Relaxed structures from a DFT study of EtOH adsorbed on a free monolayer of MoS2

They can include metastable forms and reference structures, such as a clean host or a free molecule. Learned potentials proposed many of the starting structures, and made any amorphous part.

A slab (C2H6Mo16OS32), relaxed in r2SCAN+rVV10 with the first atom held:
57
Lattice="12.6927 0 0 -6.3464 10.9922 0 0 0 24" pbc="T T F"
S 1.587 0.916 5
S 4.759 0.916 5.002
S 7.93 0.915 4.998
S 11.107 0.915 4.997
S 0 3.664 4.999
S 3.174 3.664 5.001
S 6.346 3.664 5
S 9.519 3.666 4.995
S -1.588 6.412 5.002
S 1.586 6.413 5.001
S 4.758 6.412 5
S 7.933 6.413 4.998
S -3.174 9.16 5.002
S -0.001 9.16 5.002
S 3.172 9.16 5
S 6.346 9.161 4.999
Mo 9.519 1.832 6.549
Mo 0 1.831 6.554
Mo 3.173 1.832 6.556
Mo 6.346 1.833 6.556
Mo -1.588 4.578 6.555
Mo 1.587 4.58 6.555
Mo 4.76 4.58 6.556
Mo 7.933 4.581 6.555
Mo -3.176 7.328 6.556
Mo 0 7.329 6.557
Mo 3.173 7.328 6.556
Mo 6.346 7.329 6.553
Mo -4.761 10.076 6.556
Mo -1.587 10.076 6.557
Mo 1.586 10.076 6.556
Mo 4.759 10.077 6.555
S 1.585 0.916 8.111
S 4.76 0.917 8.112
S 7.935 0.918 8.11
S 11.104 0.918 8.11
S 0 3.662 8.108
S 3.173 3.664 8.111
S 6.348 3.665 8.113
S 9.517 3.66 8.103
S -1.588 6.41 8.112
S 1.587 6.412 8.112
S 4.76 6.413 8.111
S 7.929 6.412 8.11
S -3.175 9.16 8.112
S 0 9.161 8.112
S 3.173 9.161 8.111
S 6.345 9.16 8.111
H -1.581 4.317 10.531
H -3.027 6.13 10.685
H 9.292 2.643 10.896
O 9.306 5.273 10.932
C -2.307 4.438 11.348
C 9.812 3.099 11.741
H 10.606 2.423 12.063
H -1.779 4.892 12.195
H 9.098 3.214 12.558

A slab (C2H6Mo16OS32), relaxed in r2SCAN+rVV10 with the first atom held:
57
Lattice="12.6927 0 0 -6.3464 10.9922 0 0 0 24" pbc="T T F"
S 1.587 0.916 5
S 4.762 0.917 4.997
S 7.933 0.917 4.999
S 11.105 0.917 4.999
S 0 3.665 4.999
S 3.175 3.666 4.998
S 6.347 3.665 5
S 9.519 3.665 4.999
S -1.585 6.413 4.998
S 1.588 6.413 5
S 4.76 6.413 4.999
S 7.933 6.413 4.998
S -3.172 9.161 4.996
S 0.001 9.161 4.998
S 3.173 9.161 4.999
S 6.347 9.161 4.999
Mo -0.002 1.835 6.554
Mo 3.177 1.834 6.552
Mo 6.347 1.833 6.555
Mo 9.519 1.833 6.555
Mo -1.586 4.581 6.554
Mo 1.587 4.58 6.554
Mo 4.761 4.581 6.555
Mo 7.933 4.581 6.555
Mo -3.172 7.329 6.552
Mo 0.001 7.329 6.554
Mo 3.174 7.329 6.555
Mo 6.347 7.329 6.554
Mo -4.758 10.073 6.554
Mo -1.586 10.077 6.553
Mo 1.587 10.077 6.555
Mo 4.76 10.077 6.554
S 1.588 0.918 8.102
S 4.761 0.916 8.111
S 7.933 0.917 8.11
S 11.105 0.917 8.11
S 0 3.666 8.11
S 3.174 3.665 8.11
S 6.347 3.665 8.111
S 9.52 3.666 8.11
S -1.587 6.414 8.109
S 1.587 6.413 8.11
S 4.761 6.413 8.111
S 7.934 6.415 8.11
S -3.168 9.158 8.107
S 0 9.161 8.11
S 3.174 9.161 8.11
S 6.345 9.16 8.109
H 2.557 0.412 10.44
H -4.65 9.176 10.586
H 0.168 0.162 10.824
O -3.475 10.806 11.127
C -4.528 9.891 11.413
C -5.843 10.587 11.697
H 6.071 9.859 11.935
H -4.191 9.325 12.283
H 0.604 0.285 12.536

A slab (C2H6Mo16OS32), relaxed in r2SCAN+rVV10 with the first atom held:
57
Lattice="12.6927 0 0 -6.3464 10.9922 0 0 0 24" pbc="T T F"
S 1.587 0.916 5
S 4.761 0.915 4.998
S 7.932 0.914 4.995
S 11.108 0.914 4.993
S 0.001 3.664 4.998
S 3.174 3.664 4.997
S 6.347 3.663 4.997
S 9.521 3.665 4.995
S -1.585 6.412 4.998
S 1.587 6.412 4.999
S 4.759 6.411 4.996
S 7.936 6.411 4.996
S -3.173 9.16 4.999
S 0.001 9.159 4.999
S 3.174 9.159 4.998
S 6.348 9.159 4.994
Mo 9.52 1.831 6.547
Mo 6.348 7.327 6.548
Mo -0.001 1.832 6.552
Mo 3.176 1.832 6.553
Mo 6.348 1.831 6.552
Mo -1.586 4.58 6.553
Mo 1.588 4.58 6.554
Mo 4.761 4.58 6.552
Mo 7.935 4.579 6.552
Mo -3.172 7.327 6.554
Mo 0.001 7.327 6.554
Mo 3.175 7.328 6.553
Mo -4.761 10.073 6.553
Mo -1.586 10.076 6.554
Mo 1.588 10.075 6.553
Mo 4.763 10.074 6.551
S 1.588 0.917 8.107
S 4.762 0.916 8.109
S 7.936 0.916 8.107
S 11.104 0.915 8.099
S 0 3.664 8.108
S 3.175 3.664 8.108
S 6.348 3.664 8.107
S 9.521 3.66 8.107
S -1.586 6.411 8.109
S 1.589 6.412 8.109
S 4.763 6.412 8.107
S 7.932 6.411 8.107
S -3.174 9.159 8.11
S 0.002 9.16 8.109
S 3.177 9.161 8.11
S 6.345 9.154 8.106
H 0.773 0.074 10.647
H -0.66 1.89 10.707
H 9.989 0.457 10.832
O 6.204 10.871 10.873
C 11.965 1.06 11.424
C 10.521 0.753 11.738
H 10.027 1.629 12.16
H -0.192 1.36 12.333
H 4.107 10.926 12.455

A slab (C2H6Mo16OS32), relaxed in r2SCAN+rVV10 with the first atom held:
57
Lattice="12.6927 0 0 -6.3464 10.9922 0 0 0 24" pbc="T T F"
S 1.587 0.916 5
S 4.76 0.915 5.003
S 7.934 0.914 5.002
S 11.106 0.914 5.002
S 0 3.664 5.002
S 3.173 3.664 5.003
S 6.347 3.663 5.002
S 9.52 3.663 5.002
S -1.585 6.41 5.001
S 1.587 6.411 5.003
S 4.76 6.41 5.003
S 7.933 6.41 5.001
S -3.172 9.157 4.997
S 0.001 9.157 5.001
S 3.174 9.158 5.003
S 6.346 9.158 5.001
Mo 0 1.831 6.556
Mo 3.171 1.832 6.557
Mo 6.349 1.832 6.557
Mo 9.52 1.831 6.558
Mo -1.586 4.579 6.557
Mo 1.587 4.579 6.558
Mo 4.761 4.578 6.558
Mo 7.933 4.579 6.557
Mo -3.173 7.326 6.554
Mo 0 7.327 6.558
Mo 3.174 7.327 6.559
Mo 6.347 7.327 6.557
Mo -4.758 10.074 6.553
Mo -1.587 10.071 6.554
Mo 1.586 10.075 6.557
Mo 4.761 10.075 6.557
S 1.585 0.914 8.11
S 4.761 0.914 8.107
S 7.934 0.914 8.113
S 11.107 0.915 8.113
S 0 3.662 8.113
S 3.173 3.663 8.114
S 6.348 3.663 8.113
S 9.52 3.663 8.113
S -1.587 6.411 8.113
S 1.586 6.411 8.114
S 4.761 6.411 8.113
S 7.934 6.411 8.112
S -3.173 9.155 8.108
S -0.001 9.159 8.114
S 3.173 9.159 8.113
S 6.35 9.16 8.113
H -1.693 10.811 10.452
H -4.04 10.368 10.592
H 3.18 1.73 10.743
O -2.041 10.259 11.161
C -3.377 10.679 11.414
C 2.859 1.181 11.634
H 1.825 1.467 11.84
H -3.69 10.131 12.305
H 3.483 1.496 12.472
